Relaxed surfaces of In2O7Ga3 (R-3m)

Miller indices refer to the conventional cell with roughly a = 3.2 Å, c = 89.0 Å. A slab's termination, or an adsorbate's site, needn't be the most stable one. Unless it was free, the lattice is the bulk crystal's, which may come from another functional.

A (0001) slab (12 Ga, 8 In and 28 O atoms), relaxed in r2SCAN with the first 34 atoms held:
48
Lattice="3.2364 0 0 0 5.6057 0 0 0 44.8772" pbc="T T F"
Ga 0 0 13.193
O 1.618 0.934 13.194
Ga 1.618 2.803 13.193
O 0 3.737 13.194
O 0 0 15.175
O 1.618 2.803 15.175
In 1.618 0.934 16.275
In 0 3.737 16.275
O 0 1.869 17.374
O 1.618 4.671 17.374
O 1.618 0.934 19.357
Ga 0 1.869 19.357
O 0 3.737 19.357
Ga 1.618 4.671 19.357
O 0 1.869 21.339
O 1.618 4.671 21.339
In 1.618 0.934 22.439
In 0 3.737 22.439
O 0 0 23.538
O 1.618 2.803 23.538
Ga 0 0 25.52
O 1.618 0.934 25.52
Ga 1.618 2.803 25.52
O 0 3.737 25.52
O 0 0 27.503
O 1.618 2.803 27.503
In 1.618 0.934 28.602
In 0 3.737 28.602
O 0 1.869 29.702
O 1.618 4.671 29.702
O 1.618 0.934 31.684
Ga 0 1.869 31.684
O 0 3.737 31.684
Ga 1.618 4.671 31.684
In 0 0.325 7.587
O 0 1.792 9.342
O 1.618 4.758 9.286
Ga 0 3.734 10.231
Ga 1.618 0.945 10.338
O 1.618 2.826 11.178
O 0 5.585 11.23
O 0 1.89 33.648
O 1.618 4.649 33.699
Ga 1.618 0.924 34.539
Ga 0 3.741 34.646
O 0 0.077 35.535
O 1.618 2.716 35.591
In 0 1.544 37.291

A (0001) slab (6 Ga, 4 In and 14 O atoms), relaxed in r2SCAN with the first 15 atoms held:
24
Lattice="3.2364 0 0 -1.6182 2.8028 0 0 0 42.7306" pbc="T T F"
O 1.618 0.934 13.029
In 0 1.869 14.128
O 0 0 15.228
Ga 0 0 17.21
O 0 1.869 17.21
O 0 0 19.193
In 0 1.869 20.292
O 1.618 0.934 21.391
Ga 1.618 0.934 23.374
O 0 1.869 23.374
O 1.618 0.934 25.356
In 0 1.869 26.456
O 0 0 27.555
Ga 0 0 29.538
O 0 1.869 29.537
O 0 0 7.291
Ga 0 1.869 8.044
O 1.618 0.934 9.069
Ga 1.618 0.934 11.023
O 0 1.869 11.073
O 0 0 31.546
Ga 0 1.869 32.439
O 1.618 0.934 33.447
In 0 0 35.47
